Relaxed structures from a DFT study of interstitial H next to interstitial O in Si (Fd-3m)

They can include metastable forms and reference structures, such as a clean host or a free molecule. Learned potentials proposed many of the starting structures, and made any amorphous part.

A periodic cell (HOSi256, charge +1), relaxed in HSE06:
258
Lattice="-10.8781 10.8781 10.8781 10.8781 -10.8781 10.8781 10.8781 10.8781 -10.8781" pbc="T T T"
Si 10.876 10.877 -10.872
Si 9.515 9.517 -9.515
Si 10.875 8.158 -8.157
Si 8.158 10.878 -8.156
Si 9.516 6.797 -6.798
Si 6.799 9.519 -6.797
Si 12.234 9.519 -6.799
Si 10.875 5.439 -5.44
Si 8.158 8.158 -5.438
Si 13.593 8.158 -5.443
Si 5.442 10.878 -5.436
Si 10.875 10.878 -5.439
Si 4.077 4.112 -4.052
Si 9.52 4.08 -4.077
Si 6.8 6.797 -4.079
Si 12.236 6.798 -4.083
Si 4.082 9.52 -4.076
Si 9.518 9.519 -4.079
Si 6.798 12.241 -4.078
Si 13.591 5.393 -2.769
Si 5.436 2.724 -2.715
Si 8.159 5.439 -2.719
Si 2.715 5.459 -2.7
Si 5.441 8.158 -2.719
Si 10.877 8.161 -2.718
Si 2.719 10.878 -2.72
Si 8.156 10.876 -2.719
Si 5.431 13.599 -2.725
Si 2.72 16.301 -2.701
Si 4.081 1.364 -1.353
Si 14.955 1.357 -1.359
Si 20.393 1.355 -1.352
Si 1.363 4.082 -1.352
Si 6.799 4.083 -1.357
Si 12.239 4.075 -1.363
Si 17.686 4.065 -1.366
Si 14.99 6.714 -1.447
Si 9.521 6.799 -1.358
Si 1.361 9.52 -1.36
Si 6.8 9.518 -1.357
Si 4.076 12.238 -1.361
Si 6.785 14.962 -1.37
Si 4.074 17.674 -1.353
Si 1.354 20.394 -1.353
Si 9.527 1.361 -1.349
Si 4.082 6.809 -1.348
Si 1.357 14.947 -1.349
Si 13.628 8.037 -0.112
Si 5.438 0.003 0.004
Si 10.885 0.001 0.006
Si 16.313 0.001 0.005
Si 2.72 2.721 0.006
Si 8.158 2.721 0
Si 13.597 2.717 -0.001
Si 19.038 2.714 0.004
Si 0.005 5.436 0.004
Si 5.439 5.441 0.004
Si 10.88 5.438 -0.001
Si 16.327 5.419 -0.011
Si 2.717 8.162 0.005
Si 8.158 8.154 0.002
Si 10.862 10.837 -0.006
Si 0.001 10.878 -0.001
Si 5.435 10.876 -0.004
Si 2.718 13.59 0.006
Si 8.139 13.604 -0.007
Si -0.002 16.317 0
Si 5.432 16.318 0.004
Si 2.715 19.037 0.004
Si 12.261 6.789 1.348
Si 9.519 -1.355 1.361
Si 14.958 -1.359 1.36
Si 4.062 -1.343 1.359
Si 1.354 1.365 1.362
Si 6.798 1.363 1.361
Si 12.242 1.36 1.364
Si 17.676 1.358 1.363
Si -1.358 4.077 1.359
Si 4.08 4.081 1.363
Si 9.519 4.079 1.359
Si 14.962 4.073 1.356
Si 1.361 6.799 1.363
Si 6.799 6.798 1.365
Si -1.354 9.513 1.356
Si 4.078 9.517 1.36
Si 9.503 9.514 1.381
Si 1.358 12.233 1.364
Si 6.788 12.24 1.355
Si -1.361 14.956 1.359
Si 4.073 14.956 1.361
Si 1.355 17.676 1.361
Si 5.413 -2.694 2.722
Si 10.88 -2.712 2.717
Si 16.318 -2.717 2.72
Si 2.709 0.01 2.722
Si 8.158 0.004 2.719
Si 13.606 0.002 2.718
Si -0.003 2.721 2.722
Si 5.439 2.722 2.721
Si 10.877 2.72 2.717
Si 16.319 2.718 2.722
Si -2.715 5.433 2.718
Si 2.719 5.439 2.722
Si 8.16 5.438 2.72
Si 13.601 5.428 2.719
Si 0.001 8.156 2.722
Si 5.436 8.157 2.72
Si 10.888 8.15 2.708
Si -2.709 10.874 2.719
Si 2.716 10.868 2.718
Si 8.141 10.883 2.723
Si -0.001 13.598 2.717
Si 5.431 13.595 2.717
Si -2.719 16.315 2.72
Si 2.715 16.317 2.719
Si 9.516 -4.068 4.073
Si 14.961 -4.073 4.083
Si 6.796 -1.354 4.075
Si 12.251 -1.358 4.07
Si -1.362 1.361 4.08
Si 4.077 1.363 4.079
Si 9.519 1.361 4.078
Si 14.961 1.36 4.082
Si -4.08 4.081 4.079
Si 1.358 4.081 4.08
Si 6.799 4.081 4.08
Si 12.237 4.075 4.079
Si -1.362 6.798 4.079
Si 4.078 6.798 4.081
Si 9.525 6.795 4.078
Si 14.954 6.796 4.072
Si 1.359 9.514 4.082
Si 6.792 9.514 4.083
Si -1.356 12.238 4.079
Si 4.077 12.224 4.07
Si 9.491 12.251 4.077
Si -4.076 14.95 4.078
Si 1.357 14.956 4.078
Si 6.786 14.959 4.073
Si 4.072 17.678 4.075
Si 12.149 9.438 4.231
Si 10.869 -5.424 5.447
Si 8.162 -2.712 5.429
Si 13.601 -2.715 5.441
Si 5.439 0.004 5.435
Si 10.897 0.004 5.42
Si -2.72 2.721 5.44
Si 2.719 2.722 5.439
Si 8.158 2.721 5.438
Si 13.598 2.718 5.438
Si -5.44 5.442 5.438
Si -0.002 5.439 5.44
Si 5.439 5.439 5.44
Si 10.88 5.433 5.441
Si -2.724 8.159 5.438
Si 2.719 8.155 5.442
Si 8.159 8.157 5.436
Si 0 10.877 5.438
Si 5.434 10.874 5.441
Si -2.715 13.595 5.441
Si 2.715 13.578 5.42
Si 8.143 13.606 5.447
Si 5.431 16.312 5.429
Si 13.614 8.117 5.495
Si -5.398 10.861 5.495
Si 10.829 10.908 5.493
Si 9.517 -6.799 6.8
Si 6.81 -4.092 6.774
Si 12.241 -4.071 6.802
Si 4.085 -1.367 6.788
Si 9.547 -1.36 6.768
Si 1.361 1.358 6.796
Si 6.799 1.361 6.795
Si 12.24 1.36 6.798
Si -1.361 4.08 6.8
Si 4.078 4.078 6.799
Si 9.517 4.077 6.801
Si 14.952 4.082 6.795
Si -4.082 6.801 6.799
Si 1.355 6.798 6.801
Si 6.799 6.797 6.799
Si 12.231 6.772 6.829
Si -6.796 9.514 6.828
Si -1.363 9.522 6.795
Si 4.076 9.514 6.802
Si 9.485 9.52 6.826
Si -4.053 12.244 6.829
Si 1.359 12.235 6.798
Si 6.79 12.234 6.802
Si 4.079 14.927 6.768
Si 5.455 -2.737 8.125
Si 2.725 -0.006 8.146
Si 8.204 0.005 8.11
Si 10.869 -8.15 8.175
Si 8.159 -5.44 8.156
Si 10.881 -2.715 8.156
Si 0.003 2.716 8.157
Si 5.436 2.72 8.16
Si 10.88 2.719 8.159
Si -2.722 5.44 8.157
Si 2.721 5.441 8.159
Si 8.158 5.438 8.159
Si -5.433 8.152 8.175
Si -0.002 8.166 8.153
Si 5.439 8.156 8.159
Si 10.873 8.161 8.163
Si -8.16 10.879 8.175
Si -2.705 10.877 8.177
Si 2.719 10.877 8.158
Si 8.138 10.881 8.178
Si 0 13.595 8.159
Si 5.434 13.594 8.156
Si 6.883 -1.393 9.431
Si 9.532 -4.09 9.512
Si 1.39 -1.376 9.513
Si 4.095 1.328 9.513
Si -1.363 1.365 9.518
Si 9.522 1.358 9.515
Si 1.354 4.082 9.518
Si 6.798 4.076 9.52
Si -1.365 6.811 9.509
Si 4.079 6.797 9.521
Si 9.514 6.798 9.521
Si -4.078 9.523 9.526
Si 1.358 9.52 9.517
Si 6.787 9.515 9.53
Si 5.559 -0.031 10.766
Si 8.178 -2.73 10.867
Si 2.76 2.735 10.872
Si 8.159 2.717 10.877
Si 5.443 5.438 10.88
Si -0.007 5.458 10.871
Si -2.721 8.164 10.882
Si 2.721 8.162 10.875
Si 8.156 8.158 10.882
Si 4.247 -1.529 11.966
Si 1.087 1.632 12.09
Si 6.813 -4.094 12.222
Si 6.808 1.336 12.226
Si -1.467 4.186 12.207
Si -4.119 6.838 12.234
Si 1.357 6.808 12.233
Si 6.799 6.798 12.243
Si 4.082 4.093 12.259
O 3.166 -0.447 12.595
H 1.607 1.113 13.533
Si 5.454 -2.735 13.586
Si 5.447 2.708 13.586
Si -0.161 2.88 13.608
Si -2.782 5.501 13.607
Si 2.713 5.456 13.601
Si 2.665 0.053 14.037
Si 6.8 -1.357 14.95
Si 1.345 4.105 14.955
Si 4.158 1.448 15.109
Si 5.439 5.438 16.314
Si 2.689 2.767 16.371
Si 1.352 1.367 17.707

A periodic cell (HOSi256, charge -1), relaxed in HSE06:
258
Lattice="-10.8781 10.8781 10.8781 10.8781 -10.8781 10.8781 10.8781 10.8781 -10.8781" pbc="T T T"
Si 9.518 9.517 -9.519
Si 10.88 8.16 -8.158
Si 8.159 10.877 -8.157
Si 9.521 6.803 -6.799
Si 14.953 6.8 -6.801
Si 6.799 9.518 -6.798
Si 5.439 5.439 -5.433
Si 10.877 5.44 -5.439
Si 8.161 8.162 -5.436
Si 13.596 8.158 -5.44
Si 9.516 4.079 -4.08
Si 6.801 6.801 -4.08
Si 12.236 6.799 -4.079
Si 4.08 9.519 -4.079
Si 9.519 9.52 -4.076
Si 6.794 12.239 -4.082
Si 4.073 4.12 -4.039
Si 13.597 5.408 -2.752
Si 5.439 2.726 -2.721
Si 10.877 2.72 -2.719
Si 8.16 5.442 -2.718
Si 2.723 5.469 -2.69
Si 5.441 8.161 -2.717
Si 10.882 8.164 -2.713
Si 2.721 10.88 -2.721
Si 8.153 10.883 -2.722
Si 5.436 13.601 -2.723
Si 2.715 16.315 -2.715
Si 9.52 1.361 -1.356
Si 14.953 1.358 -1.359
Si 20.393 1.356 -1.357
Si 1.363 4.082 -1.357
Si 6.801 4.079 -1.359
Si 12.236 4.08 -1.36
Si 17.686 4.064 -1.37
Si 14.978 6.743 -1.416
Si 9.519 6.803 -1.357
Si 1.361 9.522 -1.359
Si 6.801 9.52 -1.359
Si 4.08 12.239 -1.361
Si 9.515 12.233 -1.362
Si 1.359 14.955 -1.356
Si 4.081 6.819 -1.34
Si 13.626 8.085 -0.074
Si 5.439 0.003 -0.002
Si 10.879 0.001 0.001
Si 16.304 0 0.012
Si 2.723 2.719 -0.001
Si 8.161 2.723 0.003
Si 13.596 2.719 -0.001
Si 19.04 2.712 0.003
Si 0.008 5.435 0.003
Si 5.441 5.442 0.002
Si 10.882 5.446 0.005
Si 16.33 5.418 -0.014
Si 2.72 8.172 0.012
Si 8.164 8.165 0.006
Si 0 10.88 -0.001
Si 5.44 10.881 -0.001
Si 2.719 13.596 0.001
Si -0.004 16.314 0.003
Si 2.717 19.036 -0.002
Si 0.001 21.752 -0.001
Si 4.073 -1.353 1.356
Si 9.518 -1.359 1.358
Si 14.951 -1.362 1.366
Si 1.365 1.355 1.356
Si 6.799 1.361 1.359
Si 12.237 1.361 1.361
Si 17.675 1.358 1.363
Si -1.34 4.059 1.359
Si 4.08 4.08 1.36
Si 9.519 4.084 1.361
Si 14.96 4.076 1.356
Si 1.361 6.8 1.363
Si 6.801 6.801 1.361
Si 12.251 6.806 1.356
Si -1.357 9.515 1.356
Si 4.082 9.525 1.366
Si 9.525 9.525 1.366
Si 1.359 12.238 1.361
Si 6.802 12.239 1.356
Si 4.079 14.958 1.358
Si 1.358 17.676 1.359
Si 5.426 -2.706 2.718
Si 16.317 -2.721 2.721
Si 2.719 0.001 2.72
Si 8.159 0.002 2.718
Si 13.597 0.001 2.72
Si 0.012 2.707 2.721
Si 5.437 2.718 2.72
Si 10.878 2.723 2.719
Si 16.318 2.719 2.721
Si -2.688 5.408 2.72
Si 2.721 5.438 2.721
Si 8.153 5.437 2.724
Si 13.602 5.439 2.714
Si 0 8.158 2.721
Si 5.44 8.158 2.721
Si 10.881 8.159 2.729
Si 2.718 10.879 2.72
Si 8.157 10.883 2.724
Si -0.004 13.597 2.719
Si 5.44 13.597 2.715
Si -2.717 16.322 2.724
Si 2.718 16.317 2.718
Si 9.515 -4.075 4.075
Si 14.96 -4.082 4.08
Si 1.359 -1.358 4.08
Si 6.797 -1.356 4.077
Si 12.243 -1.362 4.073
Si -1.359 1.359 4.081
Si 4.077 1.36 4.08
Si 9.519 1.362 4.078
Si 14.955 1.361 4.079
Si -4.08 4.08 4.081
Si 1.361 4.079 4.081
Si 6.794 4.077 4.079
Si 12.239 4.083 4.078
Si -1.361 6.799 4.081
Si 4.08 6.798 4.08
Si 9.515 6.797 4.074
Si 1.359 9.52 4.079
Si 6.802 9.516 4.08
Si -1.364 12.237 4.078
Si 4.082 12.233 4.073
Si 1.358 14.957 4.078
Si 12.14 9.503 4.177
Si 10.879 -5.43 5.438
Si 8.162 -2.716 5.43
Si 13.601 -2.72 5.438
Si 0 0.001 5.442
Si 5.44 0.002 5.438
Si 10.89 0.002 5.426
Si 16.315 0.001 5.437
Si -2.72 2.72 5.44
Si 2.719 2.719 5.442
Si 8.158 2.721 5.439
Si 13.597 2.723 5.438
Si -0.001 5.44 5.44
Si 5.436 5.436 5.442
Si 10.878 5.443 5.438
Si -2.727 8.164 5.435
Si 2.719 8.16 5.437
Si 8.159 8.158 5.445
Si 13.588 8.159 5.435
Si -0.004 10.879 5.438
Si 5.44 10.874 5.438
Si -2.724 13.597 5.438
Si 2.717 13.585 5.426
Si 8.149 13.597 5.438
Si 5.436 16.313 5.43
Si 10.822 10.887 5.494
Si 6.808 -4.088 6.782
Si 12.242 -4.075 6.801
Si 4.082 -1.363 6.795
Si 9.538 -1.36 6.778
Si 1.361 1.359 6.802
Si 6.799 1.362 6.799
Si 12.239 1.362 6.797
Si -1.359 4.079 6.8
Si 4.077 4.078 6.803
Si 9.519 4.082 6.798
Si 14.955 4.084 6.797
Si -4.083 6.803 6.797
Si 1.359 6.803 6.796
Si 6.797 6.797 6.798
Si 12.243 6.797 6.801
Si -1.364 9.52 6.797
Si 4.079 9.517 6.799
Si 9.477 9.524 6.839
Si -4.078 12.233 6.801
Si 1.358 12.237 6.797
Si 6.795 12.234 6.801
Si 4.08 14.937 6.778
Si 5.452 -2.733 8.136
Si 8.19 0.001 8.127
Si 10.879 -8.159 8.167
Si 8.165 -5.445 8.152
Si 10.886 -2.716 8.154
Si 2.724 -0.004 8.157
Si 0 2.719 8.162
Si 5.433 2.716 8.165
Si 10.878 2.721 8.159
Si -2.722 5.442 8.156
Si 2.714 5.444 8.156
Si 8.156 5.438 8.161
Si -5.446 8.165 8.152
Si -0.004 8.162 8.155
Si 5.436 8.156 8.161
Si 10.871 8.158 8.157
Si -2.717 10.883 8.163
Si 2.718 10.877 8.157
Si 8.128 10.875 8.188
Si 5.436 13.59 8.154
Si 9.534 -4.088 9.508
Si 1.373 -1.363 9.525
Si 6.854 -1.38 9.462
Si 4.082 1.346 9.525
Si 9.517 1.362 9.518
Si -4.081 4.079 9.516
Si 1.365 4.082 9.516
Si 6.795 4.078 9.521
Si -6.8 6.801 9.515
Si -1.359 6.801 9.516
Si 4.078 6.796 9.519
Si 9.519 6.797 9.519
Si -4.081 9.52 9.515
Si 1.358 9.518 9.517
Si 6.779 9.517 9.538
Si 12.237 9.516 9.515
Si -6.796 12.239 9.515
Si 5.512 -0.029 10.804
Si 8.18 -2.733 10.864
Si 0.003 0.01 10.877
Si -2.719 2.726 10.877
Si 2.71 2.716 10.877
Si 8.151 2.716 10.883
Si -5.442 5.442 10.875
Si -0.007 5.439 10.877
Si 5.432 5.434 10.884
Si -2.723 8.161 10.875
Si 2.717 8.157 10.877
Si 8.156 8.156 10.88
Si 4.243 -1.523 12.074
Si 6.855 -4.135 12.216
Si 6.791 1.346 12.234
Si 1.262 1.458 12.222
Si -1.4 4.12 12.243
Si 4.073 4.072 12.244
Si 9.514 4.078 12.239
Si -4.099 6.819 12.236
Si 1.358 6.796 12.234
Si 6.797 6.796 12.239
O 3.323 -0.604 12.995
Si 5.513 -2.793 13.568
Si 8.159 -0.004 13.592
Si 5.439 2.716 13.607
Si -0.056 2.775 13.606
Si 2.714 5.44 13.602
Si -2.75 5.469 13.594
Si 0.001 8.158 13.593
Si 2.355 0.365 13.962
Si 4.082 -4.072 14.943
Si 6.791 -1.363 14.943
H 1.405 1.314 14.911
Si -1.367 1.366 14.963
Si -4.083 4.082 14.953
Si 1.353 4.087 14.963
Si 6.801 4.082 14.952
Si 4.095 1.458 15.055
Si 5.433 -5.432 16.313
Si 5.439 0.01 16.313
Si 2.71 2.775 16.372
Si 4.073 -1.353 17.669
Si 1.353 1.366 17.684
Si -1.355 4.075 17.672
Si 2.714 0.005 19.037

A periodic cell (HOSi256, charge +1), relaxed in DD-r2SCAN (8.5% exact exchange):
258
Lattice="-10.8755 10.8755 10.8755 10.8755 -10.8755 10.8755 10.8755 10.8755 -10.8755" pbc="T T T"
Si 10.873 10.874 -10.87
Si 9.513 9.515 -9.513
Si 10.872 8.155 -8.155
Si 8.156 10.875 -8.154
Si 9.514 6.796 -6.796
Si 6.798 9.516 -6.795
Si 12.231 9.517 -6.798
Si 10.873 5.437 -5.439
Si 8.156 8.156 -5.437
Si 13.59 8.156 -5.441
Si 5.441 10.875 -5.435
Si 10.873 10.876 -5.438
Si 4.076 4.11 -4.052
Si 9.518 4.079 -4.077
Si 6.799 6.796 -4.079
Si 12.233 6.796 -4.082
Si 4.082 9.518 -4.075
Si 9.516 9.516 -4.078
Si 6.797 12.238 -4.077
Si 13.589 5.392 -2.768
Si 5.435 2.724 -2.714
Si 8.158 5.438 -2.718
Si 2.715 5.457 -2.7
Si 5.44 8.156 -2.718
Si 10.875 8.159 -2.716
Si 2.719 10.876 -2.719
Si 8.154 10.873 -2.719
Si 5.43 13.596 -2.725
Si 2.72 16.298 -2.701
Si 4.08 1.364 -1.352
Si 14.952 1.357 -1.359
Si 20.388 1.355 -1.351
Si 1.363 4.081 -1.351
Si 6.798 4.082 -1.356
Si 12.236 4.074 -1.363
Si 17.682 4.064 -1.366
Si 14.986 6.713 -1.447
Si 9.519 6.798 -1.358
Si 1.361 9.517 -1.359
Si 6.799 9.515 -1.357
Si 4.076 12.236 -1.361
Si 6.784 14.959 -1.369
Si 4.073 17.67 -1.352
Si 1.354 20.389 -1.352
Si 9.525 1.361 -1.349
Si 4.081 6.807 -1.348
Si 1.357 14.944 -1.349
Si 13.626 8.036 -0.112
Si 5.437 0.004 0.004
Si 10.882 0.001 0.006
Si 16.309 0.001 0.004
Si 2.72 2.721 0.006
Si 8.157 2.72 0
Si 13.594 2.717 -0.001
Si 19.034 2.713 0.004
Si 0.005 5.435 0.004
Si 5.438 5.44 0.004
Si 10.878 5.437 -0.001
Si 16.323 5.417 -0.011
Si 2.717 8.16 0.004
Si 8.157 8.153 0.002
Si 10.861 10.837 -0.005
Si 0.002 10.875 -0.001
Si 5.434 10.873 -0.004
Si 2.717 13.587 0.006
Si 8.137 13.601 -0.007
Si -0.002 16.313 0
Si 5.431 16.314 0.004
Si 2.715 19.032 0.004
Si 12.259 6.788 1.348
Si 9.517 -1.354 1.36
Si 14.955 -1.359 1.359
Si 4.061 -1.343 1.359
Si 1.353 1.365 1.361
Si 6.797 1.363 1.361
Si 12.239 1.36 1.363
Si 17.672 1.357 1.362
Si -1.358 4.076 1.359
Si 4.079 4.08 1.363
Si 9.517 4.079 1.358
Si 14.959 4.072 1.356
Si 1.361 6.797 1.362
Si 6.798 6.797 1.364
Si -1.353 9.511 1.356
Si 4.077 9.514 1.359
Si 9.502 9.513 1.38
Si 1.358 12.23 1.363
Si 6.787 12.237 1.354
Si 4.073 14.952 1.36
Si 1.355 17.672 1.361
Si 5.412 -2.694 2.721
Si 10.878 -2.712 2.716
Si 16.314 -2.717 2.719
Si 2.708 0.01 2.721
Si 8.157 0.004 2.718
Si 13.603 0.002 2.717
Si -0.003 2.721 2.721
Si 5.438 2.721 2.72
Si 10.875 2.719 2.717
Si 16.316 2.717 2.721
Si -2.714 5.432 2.717
Si 2.719 5.438 2.721
Si 8.159 5.437 2.719
Si 13.598 5.427 2.718
Si 10.887 8.15 2.707
Si 0.001 8.154 2.721
Si 5.435 8.155 2.719
Si -2.708 10.871 2.718
Si 2.716 10.866 2.717
Si 8.139 10.881 2.722
Si -0.001 13.595 2.717
Si 5.43 13.591 2.716
Si -2.719 16.31 2.719
Si 2.714 16.313 2.718
Si 9.514 -4.067 4.072
Si 14.957 -4.073 4.082
Si 6.795 -1.353 4.074
Si 12.248 -1.358 4.069
Si -1.361 1.361 4.079
Si 4.077 1.363 4.078
Si 9.517 1.361 4.077
Si 14.958 1.36 4.081
Si -4.079 4.08 4.078
Si 1.358 4.08 4.079
Si 6.798 4.08 4.079
Si 12.234 4.074 4.078
Si -1.362 6.797 4.078
Si 4.078 6.796 4.08
Si 9.523 6.794 4.077
Si 14.95 6.795 4.071
Si 1.359 9.511 4.081
Si 6.791 9.512 4.082
Si -1.356 12.235 4.078
Si 4.076 12.221 4.069
Si 9.49 12.249 4.076
Si -4.075 14.946 4.077
Si 1.357 14.952 4.077
Si 6.785 14.955 4.072
Si 4.072 17.674 4.074
Si 12.149 9.437 4.228
Si 10.866 -5.423 5.446
Si 8.161 -2.712 5.428
Si 13.598 -2.715 5.44
Si 5.438 0.004 5.434
Si 10.894 0.004 5.419
Si -2.719 2.72 5.439
Si 2.718 2.721 5.437
Si 8.156 2.721 5.436
Si 13.595 2.718 5.437
Si -5.439 5.441 5.437
Si -0.002 5.438 5.439
Si 5.438 5.438 5.439
Si 10.878 5.432 5.44
Si -2.723 8.157 5.437
Si 2.718 8.153 5.44
Si 8.158 8.156 5.435
Si 0 10.874 5.437
Si 5.433 10.871 5.44
Si -2.714 13.592 5.44
Si 2.714 13.575 5.419
Si 8.141 13.603 5.446
Si 5.43 16.308 5.428
Si 13.611 8.115 5.494
Si -5.397 10.858 5.494
Si 10.828 10.905 5.49
Si 9.515 -6.797 6.798
Si 6.809 -4.091 6.772
Si 12.238 -4.07 6.8
Si 4.084 -1.366 6.786
Si 9.545 -1.359 6.766
Si 1.361 1.357 6.794
Si 6.797 1.361 6.793
Si 12.237 1.359 6.796
Si -1.361 4.079 6.798
Si 4.077 4.077 6.798
Si 9.515 4.076 6.799
Si 14.949 4.081 6.793
Si -4.081 6.799 6.797
Si 1.355 6.797 6.799
Si 6.798 6.795 6.797
Si 12.228 6.77 6.827
Si -6.794 9.512 6.826
Si -1.362 9.52 6.793
Si 4.076 9.512 6.8
Si 9.483 9.518 6.823
Si -4.052 12.241 6.827
Si 1.359 12.232 6.796
Si 6.788 12.231 6.8
Si 4.078 14.924 6.766
Si 5.454 -2.736 8.123
Si 2.725 -0.006 8.145
Si 8.202 0.005 8.108
Si 10.866 -8.148 8.173
Si 8.158 -5.439 8.154
Si 10.879 -2.714 8.154
Si 0.003 2.716 8.154
Si 5.435 2.719 8.159
Si 10.878 2.719 8.156
Si -2.721 5.439 8.155
Si 2.72 5.439 8.157
Si 8.156 5.436 8.158
Si -5.432 8.15 8.173
Si -0.002 8.164 8.151
Si 5.438 8.154 8.157
Si 10.87 8.159 8.161
Si -8.158 10.876 8.173
Si -2.704 10.874 8.175
Si 2.718 10.875 8.156
Si 8.137 10.879 8.176
Si 0 13.591 8.156
Si 5.432 13.59 8.154
Si 6.881 -1.393 9.429
Si 9.53 -4.089 9.51
Si 1.391 -1.375 9.512
Si 4.094 1.328 9.512
Si -1.363 1.365 9.515
Si 9.52 1.357 9.513
Si 1.353 4.081 9.516
Si 6.796 4.074 9.518
Si -1.365 6.81 9.506
Si 4.079 6.795 9.519
Si 9.512 6.796 9.519
Si -4.076 9.52 9.523
Si 1.358 9.518 9.515
Si 6.786 9.512 9.527
Si 5.558 -0.032 10.763
Si 8.177 -2.73 10.865
Si 2.757 2.733 10.871
Si 8.157 2.716 10.875
Si 5.441 5.437 10.877
Si -0.008 5.457 10.868
Si -2.72 8.163 10.88
Si 2.721 8.16 10.872
Si 8.154 8.155 10.879
Si 4.246 -1.527 11.963
Si 1.085 1.634 12.088
Si 6.811 -4.093 12.219
Si 6.806 1.335 12.223
Si 9.515 4.077 12.234
Si -1.466 4.184 12.204
Si -4.118 6.836 12.231
Si 1.357 6.807 12.23
Si 6.797 6.796 12.24
Si 4.081 4.091 12.256
O 3.166 -0.447 12.591
H 1.612 1.105 13.52
Si 5.451 -2.733 13.582
Si 5.444 2.706 13.583
Si -0.161 2.88 13.605
Si -2.781 5.5 13.604
Si 2.713 5.454 13.598
Si 2.666 0.052 14.032
Si 6.799 -1.357 14.946
Si 1.345 4.104 14.952
Si 4.156 1.445 15.104
Si 5.438 5.436 16.31
Si 2.689 2.766 16.366
Si 1.352 1.366 17.703
